Relaxed structures from a DFT study of Re on W's site beside O on Se's site in free-standing monolayer 2H-WSe2

They can include metastable forms and reference structures, such as a clean host or a free molecule. Learned potentials proposed many of the starting structures, and made any amorphous part.

A slab (OReSe71W35, charge +2, net moment 1 μB), relaxed in r2SCAN+rVV10:
108
Lattice="19.7951 0 0 -9.8975 17.143 0 0 0 19" pbc="T T F"
Se -0.001 1.89 7.698
Se 3.293 1.919 7.896
Se 6.597 1.91 7.948
Se 13.198 1.913 7.946
Se 16.501 1.918 7.891
Se 1.661 4.747 7.895
Se -1.661 4.751 7.896
Se 4.954 4.762 7.937
Se 14.837 4.762 7.938
Se -3.301 7.613 7.945
Se -0.002 7.619 7.922
Se 3.301 7.614 7.947
Se -6.602 13.336 7.94
Se 6.604 13.333 7.94
Se 9.896 13.327 7.937
Se -8.269 16.191 7.903
Se -4.948 16.186 7.921
Se 4.945 16.186 7.925
Se 8.27 16.193 7.9
Se 9.896 1.907 7.961
Se 8.248 4.766 7.964
Se 11.547 4.763 7.963
Se 6.604 7.617 7.963
Se 9.895 7.616 7.971
Se 13.192 7.621 7.963
Se -4.957 10.472 7.96
Se -1.653 10.476 7.952
Se 1.655 10.473 7.952
Se 4.953 10.472 7.962
Se 8.248 10.476 7.96
Se 11.547 10.474 7.963
Se -3.299 13.332 7.954
Se -0.002 13.332 7.955
Se 3.299 13.334 7.951
Se -1.651 16.197 7.953
Se 1.651 16.194 7.952
Re 0 0.113 9.478
W -1.545 2.792 9.496
W 1.54 2.792 9.498
W 3.278 0.011 9.561
W 6.577 0.002 9.609
W 9.9 -0.001 9.622
W 13.211 0.007 9.608
W 16.52 0.012 9.56
W 4.922 2.857 9.598
W 8.241 2.86 9.626
W 11.552 2.857 9.626
W 14.877 2.855 9.596
W 0.003 5.687 9.561
W 3.291 5.688 9.596
W 6.587 5.708 9.626
W 9.9 5.709 9.635
W 13.203 5.712 9.625
W 16.5 5.689 9.595
W -4.944 8.561 9.624
W -1.644 8.557 9.607
W 1.64 8.555 9.608
W 4.948 8.56 9.625
W 8.247 8.578 9.635
W 11.545 8.572 9.634
W -6.604 11.444 9.623
W -3.306 11.425 9.621
W 0.003 11.421 9.619
W 3.301 11.432 9.621
W 6.605 11.44 9.623
W 9.897 11.435 9.623
W -8.26 14.309 9.593
W -4.962 14.295 9.607
W -1.652 14.294 9.619
W 1.651 14.289 9.619
W 4.963 14.29 9.606
W 8.259 14.315 9.592
O -0.004 1.9 10.533
Se 3.195 1.911 11.221
Se 16.601 1.91 11.221
Se -1.607 4.668 11.215
Se 1.606 4.666 11.218
Se -8.32 16.285 11.197
Se 8.321 16.288 11.198
Se 6.565 1.905 11.277
Se 9.896 1.903 11.291
Se 13.23 1.908 11.277
Se 4.921 4.744 11.279
Se 14.869 4.744 11.276
Se 8.238 4.76 11.297
Se 11.558 4.756 11.298
Se -3.281 7.588 11.276
Se -0.003 7.573 11.261
Se 3.282 7.589 11.275
Se 6.593 7.613 11.297
Se 9.896 7.618 11.302
Se 13.203 7.616 11.296
Se -4.953 10.475 11.288
Se -1.65 10.464 11.28
Se 1.652 10.461 11.281
Se 4.949 10.475 11.287
Se 8.248 10.49 11.297
Se 11.547 10.488 11.294
Se -3.309 13.341 11.279
Se -0.001 13.331 11.284
Se 3.309 13.344 11.281
Se -6.617 13.367 11.278
Se 6.618 13.364 11.277
Se 9.896 13.366 11.271
Se -4.99 16.208 11.262
Se -1.664 16.2 11.283
Se 1.665 16.196 11.283
Se 4.988 16.209 11.257

A slab (OReSe71W35, charge +1), relaxed in r2SCAN+rVV10:
108
Lattice="19.7951 0 0 -9.8975 17.143 0 0 0 19" pbc="T T F"
Se 0.001 1.893 7.699
Se 3.296 1.919 7.896
Se 6.596 1.911 7.947
Se 13.199 1.912 7.944
Se 16.501 1.919 7.893
Se -1.659 4.75 7.893
Se 1.661 4.75 7.894
Se 4.957 4.765 7.94
Se 14.838 4.766 7.937
Se -3.303 7.613 7.945
Se 0 7.621 7.924
Se 3.304 7.613 7.946
Se -6.602 13.334 7.943
Se 3.3 13.331 7.949
Se 6.602 13.334 7.941
Se 9.898 13.328 7.936
Se -8.27 16.193 7.904
Se -4.945 16.189 7.923
Se 4.945 16.188 7.92
Se 8.271 16.193 7.903
Se 9.897 1.911 7.959
Se 8.25 4.764 7.965
Se 11.544 4.764 7.963
Se 6.602 7.619 7.964
Se 9.897 7.619 7.97
Se 13.193 7.619 7.963
Se -4.954 10.474 7.959
Se -1.652 10.475 7.951
Se 1.652 10.474 7.951
Se 4.954 10.473 7.959
Se 8.25 10.473 7.962
Se 11.545 10.474 7.962
Se -3.3 13.332 7.95
Se 0 13.334 7.952
Se -1.65 16.195 7.952
Se 1.649 16.195 7.95
Re 0.001 0.117 9.479
W -1.544 2.796 9.495
W 1.546 2.796 9.496
W 3.277 0.01 9.56
W 6.582 0.006 9.607
W 9.898 0.004 9.619
W 13.213 0.006 9.603
W 16.518 0.01 9.557
W 4.923 2.859 9.597
W 8.24 2.857 9.624
W 11.556 2.857 9.623
W 14.873 2.859 9.593
W 0 5.687 9.56
W 3.29 5.688 9.595
W 6.593 5.71 9.625
W 9.898 5.713 9.634
W 13.202 5.71 9.623
W 16.505 5.688 9.592
W -4.946 8.564 9.622
W -1.646 8.556 9.605
W 1.646 8.556 9.605
W 4.946 8.564 9.623
W 8.248 8.573 9.634
W 11.548 8.573 9.633
W -6.605 11.438 9.622
W -3.302 11.428 9.618
W 0 11.425 9.615
W 3.302 11.428 9.617
W 6.605 11.438 9.621
W 9.898 11.439 9.622
W -8.261 14.312 9.592
W -4.959 14.297 9.605
W -1.653 14.289 9.616
W 1.653 14.289 9.614
W 4.959 14.297 9.602
W 8.26 14.311 9.591
O 0 1.905 10.53
Se 3.197 1.911 11.218
Se 16.597 1.911 11.215
Se -1.606 4.669 11.214
Se 1.605 4.669 11.216
Se -8.32 16.286 11.196
Se 8.32 16.286 11.193
Se 6.565 1.906 11.275
Se 9.899 1.905 11.287
Se 13.231 1.906 11.272
Se 4.925 4.748 11.275
Se 14.87 4.747 11.272
Se 8.241 4.757 11.295
Se 11.556 4.757 11.293
Se -3.284 7.588 11.271
Se 0 7.576 11.255
Se 3.284 7.589 11.272
Se 6.591 7.615 11.294
Se 9.898 7.619 11.301
Se 13.204 7.614 11.293
Se -4.95 10.477 11.285
Se -1.649 10.463 11.276
Se 1.649 10.463 11.276
Se 4.95 10.478 11.285
Se 8.249 10.487 11.292
Se 11.546 10.487 11.293
Se -3.309 13.341 11.277
Se 0.001 13.334 11.279
Se 3.31 13.341 11.275
Se -6.615 13.364 11.272
Se 6.614 13.365 11.271
Se 9.897 13.367 11.27
Se -4.986 16.21 11.258
Se -1.661 16.197 11.277
Se 1.663 16.197 11.276
Se 4.986 16.21 11.254

A slab (OReSe71W35, net moment 1 μB), relaxed in r2SCAN+rVV10:
108
Lattice="19.7951 0 0 -9.8975 17.143 0 0 0 19" pbc="T T F"
Se 0 1.974 7.684
Se 3.284 1.922 7.906
Se 16.511 1.922 7.905
Se -1.665 4.787 7.9
Se 1.666 4.787 7.901
Se 0 7.644 7.935
Se -6.598 13.32 7.945
Se 6.598 13.32 7.945
Se 9.898 13.282 7.948
Se -8.313 16.171 7.95
Se -4.964 16.188 7.937
Se 4.964 16.187 7.936
Se 8.314 16.172 7.95
Se 6.588 1.909 7.962
Se 9.897 1.907 7.975
Se 13.207 1.908 7.961
Se 4.953 4.767 7.953
Se 8.249 4.758 7.98
Se 11.547 4.758 7.98
Se 14.842 4.767 7.952
Se -3.303 7.627 7.958
Se 3.304 7.627 7.959
Se 6.599 7.614 7.98
Se 9.898 7.609 7.987
Se 13.196 7.614 7.98
Se -4.953 10.474 7.976
Se -1.653 10.487 7.966
Se 1.652 10.487 7.966
Se 4.954 10.474 7.976
Se 8.245 10.456 7.982
Se 11.551 10.456 7.982
Se -3.305 13.336 7.97
Se 0 13.341 7.967
Se 3.305 13.336 7.97
Se -1.655 16.196 7.968
Se 1.655 16.196 7.967
Re 0 0.258 9.476
W -1.541 2.841 9.502
W 1.542 2.843 9.502
W 3.262 0.013 9.568
W 6.571 0.002 9.62
W 9.897 0.003 9.634
W 13.224 0.002 9.618
W 16.534 0.013 9.567
W 4.912 2.861 9.607
W 8.238 2.851 9.638
W 11.558 2.851 9.638
W 14.883 2.86 9.606
W -3.291 5.706 9.607
W 0 5.714 9.569
W 3.291 5.707 9.607
W 6.59 5.705 9.639
W 9.898 5.705 9.649
W 13.206 5.705 9.638
W -4.943 8.565 9.639
W -1.647 8.57 9.62
W 1.647 8.57 9.62
W 4.944 8.566 9.639
W -6.598 11.436 9.64
W -3.303 11.43 9.635
W 0 11.435 9.631
W 3.303 11.43 9.634
W 6.598 11.436 9.639
W 9.898 11.41 9.642
W 8.264 14.226 9.611
W 11.532 14.225 9.612
W -4.972 14.294 9.62
W -1.653 14.292 9.631
W 1.653 14.292 9.631
W 4.972 14.294 9.619
W 8.245 8.558 9.65
W 11.55 8.558 9.65
O -0.001 2.01 10.572
Se 3.179 1.916 11.223
Se 16.615 1.915 11.222
Se -1.607 4.699 11.228
Se 1.607 4.7 11.228
Se -8.364 16.272 11.167
Se 8.364 16.273 11.166
Se 6.555 1.904 11.284
Se 9.898 1.902 11.301
Se 13.241 1.903 11.283
Se 4.919 4.748 11.286
Se 11.558 4.75 11.307
Se 14.876 4.747 11.285
Se 8.238 4.75 11.307
Se -3.282 7.6 11.288
Se 0 7.593 11.269
Se 3.282 7.6 11.288
Se 6.587 7.607 11.309
Se 9.898 7.608 11.316
Se 13.209 7.607 11.308
Se -4.948 10.476 11.302
Se -1.648 10.473 11.292
Se 1.648 10.473 11.292
Se 4.948 10.476 11.302
Se 8.242 10.468 11.309
Se 11.553 10.468 11.309
Se -3.314 13.347 11.289
Se 0 13.341 11.296
Se 3.314 13.347 11.288
Se 9.897 13.32 11.299
Se -6.607 13.351 11.304
Se 6.608 13.351 11.304
Se -5.009 16.214 11.267
Se -1.668 16.2 11.29
Se 1.669 16.2 11.289
Se 5.009 16.214 11.266

A slab (OReSe71W35, net moment 1 μB), relaxed in r2SCAN+rVV10:
108
Lattice="19.7951 0 0 -9.8975 17.143 0 0 0 19" pbc="T T F"
Se 0.001 1.97 7.684
Se 3.286 1.918 7.909
Se 16.51 1.919 7.904
Se -1.665 4.783 7.898
Se 1.667 4.782 7.9
Se 0 7.64 7.932
Se -6.597 13.319 7.947
Se 6.599 13.319 7.943
Se 9.899 13.282 7.949
Se -4.963 16.186 7.94
Se 4.963 16.186 7.934
Se 8.314 16.17 7.949
Se 6.589 1.906 7.965
Se 9.897 1.905 7.975
Se 13.205 1.907 7.96
Se 4.954 4.763 7.954
Se 8.249 4.755 7.981
Se 11.546 4.756 7.98
Se 14.841 4.765 7.951
Se -3.304 7.625 7.956
Se 3.305 7.623 7.956
Se 6.6 7.611 7.979
Se 9.898 7.607 7.987
Se 13.196 7.612 7.979
Se -4.954 10.472 7.975
Se -1.653 10.484 7.964
Se 1.653 10.483 7.962
Se 4.955 10.471 7.973
Se 8.246 10.455 7.981
Se 11.551 10.456 7.983
Se -3.305 13.335 7.97
Se -0.001 13.338 7.965
Se 3.304 13.334 7.966
Se -8.312 16.17 7.953
Se -1.655 16.194 7.969
Se 1.654 16.194 7.966
Re -0.001 0.254 9.478
W -1.542 2.839 9.5
W 1.541 2.838 9.503
W 3.263 0.01 9.572
W 6.573 -0.001 9.622
W 9.898 0.001 9.634
W 13.223 0 9.617
W 16.532 0.011 9.566
W 8.238 2.849 9.64
W 11.557 2.849 9.637
W 4.913 2.858 9.609
W 14.882 2.858 9.604
W -3.291 5.704 9.604
W 0 5.71 9.567
W 3.291 5.703 9.606
W 6.59 5.703 9.639
W 9.898 5.704 9.65
W 13.206 5.703 9.637
W -4.943 8.563 9.637
W -1.646 8.567 9.616
W 1.647 8.567 9.616
W 4.944 8.563 9.636
W 8.246 8.557 9.649
W 11.55 8.557 9.65
W -6.598 11.434 9.64
W -3.303 11.428 9.634
W 0 11.432 9.628
W 3.303 11.427 9.631
W 6.599 11.434 9.637
W 9.898 11.41 9.642
W 8.264 14.225 9.611
W 11.532 14.225 9.614
W -4.971 14.292 9.622
W -1.652 14.289 9.631
W 1.653 14.289 9.628
W 4.971 14.292 9.616
O 0 2.006 10.571
Se 3.179 1.913 11.225
Se 16.614 1.913 11.221
Se -1.607 4.697 11.226
Se 1.607 4.697 11.227
Se -8.364 16.271 11.17
Se 8.361 16.27 11.168
Se 6.556 1.902 11.286
Se 9.899 1.899 11.302
Se 13.24 1.901 11.282
Se 4.919 4.746 11.286
Se 8.238 4.749 11.308
Se 11.559 4.748 11.307
Se 14.877 4.745 11.283
Se -3.281 7.597 11.285
Se 0 7.59 11.266
Se 3.282 7.598 11.286
Se 6.586 7.606 11.307
Se 9.898 7.607 11.316
Se 13.209 7.605 11.307
Se -4.947 10.473 11.302
Se -1.647 10.469 11.29
Se 1.649 10.47 11.288
Se 4.948 10.474 11.299
Se 8.241 10.467 11.307
Se 11.553 10.467 11.309
Se -6.607 13.348 11.306
Se -3.312 13.343 11.289
Se 0.002 13.337 11.294
Se 3.314 13.343 11.285
Se 6.607 13.349 11.301
Se 9.897 13.319 11.3
Se -5.007 16.211 11.27
Se -1.666 16.196 11.291
Se 1.669 16.196 11.288
Se 5.007 16.211 11.264

A slab (OReSe71W35, charge +1), relaxed in HSE06:
108
Lattice="19.7233 0 0 -9.8616 17.0809 0 0 0 19" pbc="T T F"
Se 0.001 1.885 7.709
Se 3.282 1.911 7.898
Se 6.571 1.904 7.945
Se 13.152 1.904 7.945
Se 16.442 1.912 7.896
Se -1.653 4.732 7.896
Se 1.653 4.732 7.896
Se 4.938 4.748 7.938
Se 14.785 4.748 7.938
Se -3.291 7.586 7.945
Se 0 7.594 7.924
Se 3.291 7.586 7.945
Se -6.578 13.288 7.943
Se 6.578 13.287 7.942
Se 9.862 13.283 7.936
Se -8.241 16.137 7.907
Se -4.926 16.129 7.923
Se 4.927 16.13 7.923
Se 8.242 16.137 7.907
Se 9.862 1.904 7.959
Se 8.22 4.747 7.961
Se 11.503 4.747 7.961
Se 6.578 7.592 7.961
Se 9.862 7.592 7.967
Se 13.145 7.592 7.961
Se -4.936 10.437 7.959
Se -1.646 10.437 7.951
Se 1.646 10.437 7.951
Se 4.936 10.437 7.958
Se 8.22 10.437 7.961
Se 11.504 10.437 7.96
Se -3.288 13.284 7.95
Se 0 13.286 7.953
Se 3.288 13.284 7.95
Se -1.643 16.136 7.952
Se 1.644 16.136 7.952
Re 0.001 0.114 9.482
W -1.539 2.786 9.497
W 1.54 2.786 9.497
W 3.265 0.007 9.559
W 6.559 0.006 9.603
W 9.862 0.004 9.616
W 13.165 0.006 9.602
W 16.459 0.009 9.558
W 4.904 2.849 9.592
W 8.21 2.847 9.619
W 11.514 2.847 9.619
W 14.82 2.849 9.592
W 0 5.668 9.558
W 3.278 5.667 9.59
W 6.568 5.69 9.618
W 9.861 5.693 9.628
W 13.155 5.69 9.618
W 16.445 5.667 9.59
W -4.928 8.533 9.618
W -1.64 8.526 9.602
W 1.64 8.526 9.602
W 4.928 8.534 9.618
W 8.218 8.543 9.627
W 11.506 8.543 9.627
W -6.582 11.397 9.617
W -3.29 11.387 9.615
W 0 11.384 9.612
W 3.29 11.387 9.615
W 6.581 11.398 9.617
W 9.862 11.4 9.617
W -4.939 14.245 9.602
W -1.647 14.237 9.613
W 1.647 14.237 9.613
W 4.941 14.245 9.601
W -8.231 14.263 9.59
W 8.231 14.262 9.589
O 0 1.898 10.523
Se 3.189 1.904 11.213
Se 16.534 1.904 11.213
Se -1.601 4.656 11.21
Se 1.601 4.656 11.21
Se 0 7.55 11.25
Se -8.288 16.225 11.192
Se 8.288 16.225 11.191
Se 6.542 1.9 11.267
Se 9.862 1.9 11.28
Se 13.182 1.9 11.267
Se 4.908 4.731 11.266
Se 8.21 4.741 11.285
Se 11.513 4.741 11.285
Se 14.815 4.731 11.266
Se -3.272 7.562 11.264
Se 3.272 7.562 11.264
Se 6.567 7.587 11.284
Se 9.861 7.593 11.291
Se 13.156 7.587 11.284
Se -4.933 10.439 11.277
Se -1.643 10.425 11.27
Se 1.643 10.426 11.27
Se 4.932 10.439 11.277
Se 8.219 10.449 11.284
Se 11.504 10.45 11.284
Se -6.591 13.316 11.264
Se -3.297 13.292 11.271
Se 0 13.286 11.273
Se 3.297 13.293 11.27
Se 6.591 13.316 11.265
Se 9.861 13.319 11.263
Se -1.655 16.139 11.271
Se 1.656 16.139 11.27
Se -4.965 16.15 11.252
Se 4.967 16.151 11.251

A slab (OReSe71W35, charge -1), relaxed in r2SCAN+rVV10:
108
Lattice="19.7951 0 0 -9.8975 17.143 0 0 0 19" pbc="T T F"
Se -0.001 2.022 7.666
Se 3.27 1.925 7.917
Se 16.523 1.925 7.918
Se -1.667 4.81 7.909
Se 1.665 4.81 7.909
Se 0 7.659 7.947
Se -6.591 13.312 7.941
Se 6.593 13.312 7.945
Se -4.978 16.188 7.946
Se 4.978 16.188 7.948
Se 6.581 1.907 7.974
Se 9.897 1.904 7.986
Se 13.213 1.907 7.975
Se 4.947 4.766 7.967
Se 8.246 4.754 7.994
Se 11.547 4.755 7.994
Se 14.847 4.768 7.967
Se -3.302 7.636 7.969
Se 3.303 7.636 7.97
Se 6.595 7.611 7.996
Se 9.897 7.605 8.001
Se 13.199 7.612 7.995
Se 8.241 10.447 8.001
Se 11.554 10.447 7.999
Se -4.953 10.474 7.991
Se -1.651 10.494 7.979
Se 1.654 10.493 7.98
Se 4.955 10.474 7.994
Se -3.306 13.339 7.984
Se 0.002 13.344 7.978
Se 3.309 13.34 7.986
Se 9.897 13.253 7.96
Se -8.35 16.149 7.989
Se 8.349 16.15 7.991
Se -1.657 16.196 7.978
Se 1.659 16.197 7.98
Re 0 0.357 9.467
W -1.525 2.869 9.509
W 1.524 2.87 9.509
W 3.247 0.01 9.573
W 6.566 0 9.627
W 9.898 0.002 9.644
W 13.23 0.001 9.629
W 16.547 0.011 9.575
W 8.235 2.845 9.648
W 11.559 2.846 9.649
W 4.903 2.857 9.617
W 14.891 2.859 9.617
W -3.289 5.72 9.619
W -0.001 5.732 9.58
W 3.287 5.719 9.619
W -1.648 8.578 9.632
W 1.648 8.578 9.633
W -3.302 11.433 9.647
W 0.001 11.442 9.644
W 3.304 11.433 9.649
W 8.258 14.165 9.627
W 11.538 14.164 9.625
W -4.981 14.292 9.629
W -1.65 14.293 9.641
W 1.653 14.294 9.643
W 4.983 14.293 9.632
W 6.585 5.701 9.651
W 9.897 5.702 9.662
W 13.208 5.702 9.651
W 8.244 8.549 9.665
W 11.55 8.549 9.664
W -4.939 8.565 9.652
W 4.939 8.565 9.654
W -6.593 11.443 9.653
W 6.594 11.443 9.656
W 9.898 11.396 9.659
O -0.001 2.078 10.621
Se -8.401 16.257 11.136
Se 8.401 16.259 11.138
Se 3.163 1.915 11.226
Se 16.63 1.916 11.227
Se -1.609 4.719 11.24
Se 1.607 4.718 11.241
Se 6.547 1.9 11.291
Se 9.897 1.898 11.31
Se 13.247 1.901 11.292
Se 4.912 4.744 11.295
Se 8.234 4.744 11.317
Se 11.559 4.745 11.317
Se 14.882 4.746 11.295
Se -3.28 7.607 11.303
Se 0 7.605 11.282
Se 3.28 7.606 11.304
Se 6.583 7.602 11.321
Se 9.897 7.602 11.33
Se 13.212 7.603 11.32
Se -4.946 10.477 11.313
Se -1.647 10.48 11.304
Se 1.649 10.48 11.306
Se 4.948 10.476 11.316
Se 8.237 10.458 11.322
Se 11.56 10.458 11.321
Se -6.597 13.345 11.332
Se 0.001 13.346 11.309
Se 6.6 13.345 11.334
Se 9.899 13.292 11.319
Se -3.316 13.352 11.295
Se 3.318 13.352 11.298
Se -5.024 16.217 11.271
Se -1.672 16.201 11.298
Se 1.673 16.202 11.299
Se 5.025 16.218 11.274

A slab (OReSe71W35, charge -1, net moment 2 μB), relaxed in r2SCAN+rVV10:
108
Lattice="19.7951 0 0 -9.8975 17.143 0 0 0 19" pbc="T T F"
Se -0.01 1.979 7.682
Se 3.288 1.921 7.919
Se 16.499 1.922 7.91
Se -1.669 4.789 7.904
Se 1.664 4.773 7.912
Se 0.001 7.64 7.942
Se -6.597 13.333 7.949
Se -4.935 16.174 7.918
Se 4.952 16.187 7.942
Se 8.269 16.155 7.926
Se 6.593 1.904 7.969
Se 9.897 1.907 7.982
Se 13.202 1.909 7.968
Se 4.955 4.765 7.962
Se 8.247 4.759 7.986
Se 11.544 4.762 7.986
Se 14.839 4.771 7.957
Se -3.305 7.63 7.963
Se 3.303 7.623 7.965
Se 6.599 7.618 7.986
Se 9.897 7.615 7.991
Se 13.195 7.62 7.985
Se -4.952 10.48 7.982
Se -1.65 10.483 7.969
Se 1.653 10.483 7.972
Se 4.952 10.473 7.981
Se 8.247 10.466 7.987
Se 11.552 10.467 7.987
Se -3.3 13.334 7.977
Se 0.002 13.336 7.972
Se 3.301 13.333 7.974
Se 6.593 13.32 7.952
Se 9.9 13.303 7.958
Se -8.324 16.22 7.99
Se -1.649 16.193 7.975
Se 1.651 16.192 7.97
Re -0.111 0.255 9.482
W -1.553 2.846 9.502
W 1.538 2.83 9.511
W 3.347 0.005 9.577
W 9.903 -0.001 9.639
W 16.523 0.007 9.571
W 4.92 2.858 9.614
W 8.238 2.851 9.643
W 11.556 2.854 9.642
W 14.877 2.864 9.61
W -3.295 5.71 9.611
W -0.001 5.709 9.574
W 3.287 5.704 9.614
W 6.592 5.71 9.643
W 13.205 5.711 9.642
W -4.944 8.57 9.642
W -1.647 8.57 9.624
W 1.648 8.568 9.625
W 4.943 8.567 9.644
W -6.596 11.447 9.643
W -3.296 11.428 9.639
W -0.001 11.431 9.636
W 3.303 11.428 9.639
W 6.595 11.437 9.643
W 9.901 11.422 9.645
W 8.252 14.239 9.613
W 11.542 14.242 9.616
W -4.964 14.3 9.625
W -1.646 14.288 9.636
W 1.652 14.29 9.636
W 4.964 14.292 9.624
W -3.324 17.132 9.625
W 3.315 17.141 9.623
W 9.895 5.711 9.653
W 8.246 8.565 9.654
W 11.548 8.566 9.653
O -0.016 2.018 10.578
Se -8.377 16.313 11.137
Se 3.187 1.912 11.224
Se 16.605 1.916 11.224
Se -1.613 4.7 11.231
Se 1.606 4.69 11.231
Se 8.323 16.259 11.2
Se 6.561 1.899 11.288
Se 9.898 1.902 11.303
Se 13.237 1.904 11.285
Se 4.922 4.747 11.288
Se 8.237 4.752 11.31
Se 11.556 4.755 11.309
Se 14.873 4.751 11.288
Se -3.284 7.603 11.291
Se 0 7.59 11.272
Se 3.282 7.598 11.293
Se 6.588 7.612 11.311
Se 9.897 7.615 11.318
Se 13.207 7.614 11.31
Se -4.947 10.482 11.304
Se -1.646 10.469 11.298
Se 1.648 10.47 11.296
Se 4.947 10.476 11.306
Se 8.245 10.478 11.31
Se 11.554 10.479 11.31
Se -3.309 13.343 11.291
Se 0.002 13.336 11.301
Se 3.311 13.344 11.293
Se 9.898 13.34 11.296
Se -6.606 13.361 11.308
Se 6.604 13.352 11.304
Se -4.979 16.198 11.299
Se -1.662 16.196 11.294
Se 1.666 16.195 11.297
Se 4.997 16.213 11.269

A slab (OReSe71W35, charge -1), relaxed in r2SCAN+rVV10:
108
Lattice="19.7951 0 0 -9.8975 17.143 0 0 0 19" pbc="T T F"
Se 0.066 1.844 7.702
Se 8.164 16.121 7.792
Se 6.62 1.915 7.947
Se 13.212 1.903 7.942
Se 16.527 1.895 7.909
Se 3.349 1.96 7.882
Se -1.641 4.704 7.902
Se 1.672 4.759 7.877
Se 4.98 4.782 7.937
Se 14.858 4.751 7.942
Se -3.295 7.601 7.945
Se 0 7.609 7.925
Se 3.306 7.615 7.94
Se -1.658 10.47 7.945
Se 1.643 10.469 7.947
Se -0.011 13.328 7.947
Se 3.281 13.32 7.941
Se 6.581 13.318 7.947
Se -6.619 13.365 7.936
Se 9.895 13.353 7.935
Se -4.94 16.193 7.89
Se -1.653 16.195 7.948
Se 1.635 16.185 7.945
Se 4.914 16.174 7.917
Se 9.91 1.909 7.958
Se 8.266 4.77 7.961
Se 11.56 4.763 7.964
Se 6.611 7.63 7.961
Se 9.908 7.626 7.967
Se 13.203 7.619 7.961
Se -4.957 10.48 7.956
Se 4.944 10.469 7.952
Se 8.25 10.483 7.955
Se 11.544 10.488 7.964
Se -3.31 13.337 7.951
Se -8.328 16.291 7.979
Re 19.488 0.029 9.482
W -1.478 2.754 9.503
W 1.653 2.833 9.497
W 6.622 17.078 9.549
W 3.375 0.082 9.555
W 14.883 2.843 9.593
W 4.954 2.878 9.595
W 8.26 2.863 9.62
W 11.57 2.852 9.62
W -3.273 5.674 9.593
W 0.012 5.673 9.558
W 3.293 5.697 9.588
W 6.613 5.724 9.62
W 9.91 5.719 9.63
W 13.22 5.709 9.62
W -4.94 8.565 9.618
W -1.644 8.555 9.601
W 1.647 8.555 9.6
W 4.946 8.568 9.617
W 8.257 8.585 9.628
W 11.557 8.577 9.628
W -3.303 11.427 9.612
W -0.01 11.42 9.61
W 3.292 11.422 9.612
W 6.593 11.422 9.617
W -6.604 11.46 9.615
W 9.886 11.455 9.616
W -8.272 14.329 9.586
W -4.969 14.318 9.598
W -1.656 14.29 9.61
W 1.641 14.279 9.61
W 4.927 14.283 9.598
W 8.23 14.34 9.584
W -3.32 17.135 9.601
W -0.001 17.141 9.615
W 3.294 17.137 9.6
O 0.085 1.866 10.477
Se -8.386 16.378 11.101
Se 3.254 1.942 11.23
Se 16.615 1.877 11.203
Se -1.584 4.636 11.215
Se 1.626 4.687 11.224
Se 0.002 7.568 11.246
Se 4.957 16.195 11.247
Se 6.591 1.906 11.267
Se 9.911 1.902 11.281
Se 13.24 1.895 11.269
Se 14.888 4.733 11.267
Se 4.946 4.769 11.267
Se 8.255 4.764 11.289
Se 11.57 4.757 11.285
Se -3.276 7.581 11.266
Se 3.287 7.592 11.266
Se 6.6 7.626 11.285
Se 9.908 7.628 11.292
Se 13.214 7.616 11.286
Se -4.954 10.485 11.276
Se -1.655 10.46 11.272
Se 1.64 10.458 11.269
Se 4.94 10.473 11.281
Se 8.25 10.497 11.288
Se 11.546 10.503 11.278
Se -3.32 13.346 11.263
Se -0.011 13.328 11.273
Se 3.291 13.329 11.274
Se -6.629 13.393 11.264
Se 6.595 13.35 11.256
Se 9.892 13.391 11.257
Se -4.98 16.213 11.276
Se -1.666 16.196 11.271
Se 1.649 16.186 11.273
Se 8.211 16.218 11.298
